Relaxed surfaces of LiNi3Ga4 (Im-3m)

Miller indices refer to the conventional cell with roughly a = 5.8 Å. A slab's termination, or an adsorbate's site, needn't be the most stable one. Unless it was free, the lattice is the bulk crystal's, which may come from another functional.

A (110) slab (8 Ga, 2 Li and 6 Ni atoms), relaxed in RPBE with the first 8 atoms held:
16
Lattice="5.1403 0 0 -1.7134 4.8464 0 0 0 20.3556" pbc="T T F"
Ga 0.857 1.212 9.129
Ni 3.427 1.212 9.129
Ni 0 3.635 9.129
Ga 2.57 3.635 9.129
Li 0 0 11.227
Ga 2.57 0 11.227
Ga -0.857 2.423 11.227
Ni 1.713 2.423 11.227
Li 1.713 2.423 6.158
Ga 2.57 0 7.027
Ga -0.857 2.423 7.027
Ni 0 0 7.139
Ni 3.424 1.214 13.187
Ni 0.003 3.632 13.187
Ga 0.865 1.224 13.534
Ga 2.562 3.623 13.534

A (110) slab (8 Ga, 2 Li and 6 Ni atoms), relaxed in RPBE with the first 8 atoms held:
16
Lattice="5.1403 0 0 -1.7134 4.8464 0 0 0 20.3556" pbc="T T F"
Li 1.713 2.423 4.908
Ga 2.57 0 5.777
Ga -0.857 2.423 5.777
Ni 0 0 5.889
Ga 0.857 1.212 7.879
Ni 3.427 1.212 7.879
Ni 0 3.635 7.879
Ga 2.57 3.635 7.879
Ni 1.713 2.423 9.855
Ga 2.57 0 9.977
Ga -0.857 2.423 9.977
Li 0 0 10.136
Ni 3.443 1.2 11.947
Ni -0.016 3.646 11.947
Ga 0.89 1.259 12.317
Ga 2.537 3.587 12.317

A (110) slab with CO added as an adsorbate (1 C, 8 Ga, 2 Li, 6 Ni and 1 O atoms), relaxed in RPBE with the first 8 atoms held:
18
Lattice="5.1403 0 0 -1.7134 4.8464 0 0 0 20.3556" pbc="T T F"
Li 1.713 2.423 4.908
Ga 2.57 0 5.777
Ga -0.857 2.423 5.777
Ni 0 0 5.889
Ga 0.857 1.212 7.879
Ni 3.427 1.212 7.879
Ni 0 3.635 7.879
Ga 2.57 3.635 7.879
Ni 1.793 2.367 9.793
Ga -0.817 2.569 10.068
Ga 0.732 4.76 10.068
Li 5.018 0.087 10.159
Ni 3.247 1.339 11.845
Ga 0.671 1.515 12.252
Ga 2.222 3.709 12.252
Ni -0.405 3.921 12.49
C -0.486 3.979 14.274
O -0.516 4 15.432

A (110) slab with CO added as an adsorbate (1 C, 8 Ga, 2 Li, 6 Ni and 1 O atoms), relaxed in RPBE with the first 8 atoms held:
18
Lattice="5.1403 0 0 -1.7134 4.8464 0 0 0 20.3556" pbc="T T F"
Ga 0.865 1.224 5.571
Ga 2.562 3.623 5.571
Ni 3.424 1.214 5.918
Ni 0.003 3.632 5.918
Li 0 0 7.879
Ga 2.57 0 7.879
Ga -0.857 2.423 7.879
Ni 1.713 2.423 7.879
Ni 0.145 3.533 9.754
Ni 3.563 1.115 10.101
Ga 0.952 1.166 10.155
Ga 2.645 3.56 10.155
Ga -0.776 2.585 12.016
Ga 0.731 4.716 12.016
Ni 4.9 0.17 12.449
Li 1.792 2.368 12.923
C 4.94 0.141 14.216
O 4.964 0.125 15.381

A (110) slab (8 Ga, 2 Li and 6 Ni atoms), relaxed in RPBE with the first 8 atoms held:
16
Lattice="5.1403 0 0 -1.7134 4.8464 0 0 0 20.3556" pbc="T T F"
Ga 0.865 1.224 5.571
Ga 2.562 3.623 5.571
Ni 3.424 1.214 5.918
Ni 0.003 3.632 5.918
Li 0 0 7.879
Ga 2.57 0 7.879
Ga -0.857 2.423 7.879
Ni 1.713 2.423 7.879
Ni 3.461 1.187 9.882
Ni -0.059 3.676 9.87
Ga 0.907 1.301 10.123
Ga 2.503 3.558 10.123
Ni 5.131 0.007 12.003
Ga -0.842 2.43 12.083
Ga 0.856 4.83 12.083
Li 1.734 2.409 13.016
